Relaxed structures from a DFT study of an O vacancy near the interface of amorphous Al2O3 on amorphous In3GaZn2O8

They can include metastable forms and reference structures, such as a clean host or a free molecule. Learned potentials proposed many of the starting structures, and made any amorphous part.

A reaction's end (Al52Ga10HIn30O157Zn20, charge +1), relaxed in HSE06:
270
Lattice="11 0 0 0 11 0 0 0 26.1985" pbc="T T T"
O 7.556 9.426 0.236
O 0.354 10.021 0.209
In 8.249 3.492 0.4
In 2.609 3.709 0.635
O 5.524 7.133 0.558
Zn 6.943 0.19 0.777
Zn 3.637 0.297 0.752
O 9.255 5.139 1.013
Ga 5.753 5.261 1.023
O 6.026 3.158 1.113
In 3.476 7.426 1.119
In 9.398 9.057 1.085
O 1.325 7.673 1.161
O 3.887 5.178 1.41
In 0.12 5.965 1.427
Zn 0.084 2.393 1.611
O 9.213 2.233 1.702
O 3.287 9.642 1.75
O 3.316 1.999 1.895
Zn 1.349 9.683 1.958
O 1.066 3.957 2.279
O 5.878 0.107 2.409
O 9.473 7.456 2.408
O 0.885 0.773 2.577
O 8.873 10.474 2.579
O 6.537 5.646 2.733
Zn 8.476 5.702 2.712
In 5.382 2.102 2.754
O 3.95 7.228 3.163
Zn 4.141 5.132 3.416
Ga 10.342 0.073 3.498
Ga 2.371 1.523 3.471
Zn 8.898 2.688 3.535
O 0.583 6.477 3.63
O 0.254 9.417 3.629
In 4.275 9.43 3.583
O 7.181 1.939 3.946
O 9.445 4.477 4.026
Ga 10.209 7.708 4.117
O 4.744 3.461 4.168
O 6.148 8.925 4.201
In 7.271 10.69 4.156
O 3.552 0.338 4.289
In 0.656 4.412 4.324
Zn 2.337 7.07 4.295
O 10.043 1.455 4.623
In 6.427 6.889 4.569
O 2.687 5.239 4.839
O 1.787 2.558 4.886
O 8.536 7.127 5.004
O 2.95 8.679 5.221
Zn 1.188 9.464 5.37
In 6.325 2.875 5.606
O 8.806 10.172 5.617
O 6.846 4.985 5.686
O 10.829 8.094 5.898
Zn 4.336 0.53 6.046
O 6.355 0.509 6.011
In 8.954 4.991 6.052
In 3.123 3.86 6.226
O 0.101 4.845 6.301
O 5.189 6.946 6.274
In 9.143 1.048 6.497
Zn 1.171 1.571 6.521
O 4.546 2.406 6.646
O 8.114 2.954 6.777
In 8.862 8.41 6.837
O 1.187 10.64 6.845
Zn 0.363 6.572 7.068
In 3.885 8.247 7.107
Zn 5.85 5.466 7.321
O 10.616 1.968 7.525
O 9.323 6.427 7.64
O 4.322 10.297 7.61
O 2.135 2.812 7.754
O 1.774 7.763 7.868
O 7.173 8.803 8.002
In 6.427 10.806 8.03
O 4.164 4.716 8.119
Ga 0.896 9.462 8.191
O 8.342 0.585 8.432
In 4.019 2.572 8.739
O 10.156 9.151 8.784
In 7.756 2.796 8.87
O 5.94 1.725 9.028
O 6.792 4.872 8.97
In 0.371 3.029 9.084
O 4.374 8.003 9.187
Zn 8.628 5.619 9.263
O 9.437 3.866 9.694
Zn 2.241 7.544 9.826
In 6.529 8.132 9.843
O 1.788 9.694 9.795
In 3.898 10.112 9.785
O 3.271 1.104 10.012
In 4.779 5.298 10.065
In 9.253 0.129 10.215
O 5.991 10.13 10.288
O 10.845 1.379 10.402
O 1.784 3.812 10.377
O 8.472 7.209 10.437
Ga 10.11 8.092 10.35
O 0.496 6.964 10.645
Zn 1.501 0.469 10.662
O 4.616 3.343 10.813
O 7.961 1.743 10.912
Zn 5.976 1.848 11.094
O 3.19 6.378 11.073
O 5.98 6.6 11.234
O 9.785 9.547 11.532
Ga 2.914 2.839 11.559
In 9.282 3.015 11.834
In 1.394 5.398 11.86
O 3.607 9.521 11.937
Zn 7.843 6.442 12.223
O 2.062 1.368 12.309
In 4.456 7.532 12.371
Zn 5.428 10.432 12.361
O 10.846 4.082 12.462
O 8.02 4.555 12.669
O 2.858 4.169 12.826
O 5.437 1.236 12.853
H 5.451 4.031 12.926
O 6.053 8.769 12.959
Ga 9.833 8.985 13.329
O 9.984 1.525 13.351
Ga 0.817 1.484 13.614
O 8.529 7.687 13.556
In 2.414 9.472 13.645
O 5.588 4.274 13.849
O 0.546 8.438 13.754
O 0.868 5.755 14.036
O 3.319 7.555 14.027
Al 10.992 4.273 14.191
Al 7.39 4.188 14.264
Zn 3.668 4.422 14.453
O 1.295 10.977 14.551
Ga 5.748 1.608 14.692
O 7.508 2.466 14.654
O 0.991 2.932 14.724
In 7.054 8.845 14.713
O 9.282 9.996 14.808
Al 0.687 7.167 14.994
In 9.111 1.201 15.233
O 9.594 4.492 15.258
O 6.361 10.847 15.26
O 7.284 5.619 15.392
O 3.027 9.407 15.725
O 4.013 5.804 15.909
O 10.118 7.378 15.866
Al 3.588 7.663 15.868
Al 8.956 6.028 15.97
O 5.59 7.713 15.974
O 3.005 3.58 16.244
Al 1.788 10.549 16.246
O 1.87 6.922 16.254
Al 5.735 5.88 16.361
Al 9.664 9.106 16.357
Al 1.252 2.663 16.485
O 10.455 2.118 16.675
Al 2.366 5.246 16.728
O 7.973 8.584 16.689
O 2.101 1.164 16.825
Al 4.574 2.873 16.788
O 0.255 9.778 16.932
Al 6.527 0.04 17.009
O 8.308 0.293 17.006
O 0.708 4.354 17.044
O 5.762 4.174 17.107
Al 9.877 3.75 17.216
O 8.175 3.029 17.609
O 8.949 5.319 17.596
Al 6.469 8.183 17.565
O 5.517 9.781 17.66
O 3.804 7.739 17.895
Al 7.302 4.522 18.008
O 6.587 6.362 17.951
O 2.564 10.288 18.228
Al 8.207 1.47 18.319
O 4.213 2.055 18.295
Al 4.011 9.367 18.432
O 2.562 5.305 18.475
O 6.514 1.012 18.598
Al 2.61 1.173 18.625
Al 0.802 9.646 18.666
O 1.469 2.568 18.8
Al 2.664 6.957 18.998
O 10.253 3.535 19.111
Al 1.113 4.375 19.084
O 1.32 8.049 19.2
O 6.795 8.402 19.316
O 10.116 9.112 19.255
O 0.084 5.793 19.467
O 0.704 0.196 19.589
O 9.321 1.028 19.564
Al 10.933 1.901 19.556
Al 7.21 6.696 19.728
Al 5.169 1.581 19.774
O 7.49 4.735 19.802
Al 9.464 5.048 19.889
Al 10.641 7.466 19.924
O 8.922 6.794 20.064
O 4.484 9.261 20.215
O 3.46 0.892 20.263
Al 9.483 10.389 20.263
Al 6.336 9.687 20.452
O 3.393 6.751 20.592
O 5.938 2.807 20.911
O 1.824 4.288 20.904
O 5.901 6.336 20.898
O 7.968 10.082 21.021
O 5.731 0.335 21.076
O 0.455 1.903 21.291
Al 6.113 4.589 21.319
Al 4.769 7.67 21.398
Al 3.765 10.518 21.375
Al 0.891 0.181 21.475
O 2.073 9.871 21.545
O 9.841 4.623 21.587
O 0.129 7.456 21.638
Al 2.912 5.456 21.667
O 10.361 10.397 21.773
O 6.157 8.722 22.024
Al 1.367 3.09 22.104
Al 6.55 1.626 22.233
O 4.339 4.52 22.202
Al 1.679 8.143 22.404
Al 0.08 5.751 22.492
O 3.558 8.249 22.628
O 8.19 2.277 22.673
Al 7.585 9.538 22.663
O 7.175 4.816 22.812
O 1.842 6.277 22.802
O 2.745 2.366 22.996
Al 8.837 4.108 22.955
O 4.043 10.95 23.153
O 0.619 4.033 23.334
O 0.997 0.386 23.433
O 6.981 0.048 23.455
Al 4.145 3.324 23.487
O 8.973 8.876 23.507
Al 10.437 9.976 23.461
O 5.592 2.32 23.625
O 9.762 5.856 23.725
Al 2.655 0.785 23.82
O 0.738 8.79 23.878
O 5.007 6.447 23.977
Al 6.531 5.738 24.203
Al 4.107 7.877 24.237
Al 8.618 1.565 24.257
Al 5.41 10.787 24.291
Al 9.222 7.34 24.426
O 9.833 0.31 24.58
O 9.363 3.332 24.596
O 7.521 7.092 24.825
O 5.344 9.093 24.804
Al 0.099 3.786 24.97
O 4.027 3.338 25.269
Al 0.561 0.548 25.351
O 2.792 7.988 25.374
O 2.388 0.505 25.498
Al 5.703 2.542 25.549
O 7.471 1.766 25.608
O 6.58 4.598 25.556
Al 0.996 8.364 25.637
O 5.201 0.726 25.788
O 10.242 7.729 25.799
Al 6.513 8.191 25.798
O 0.506 2.269 25.853
O 1.032 4.885 25.98
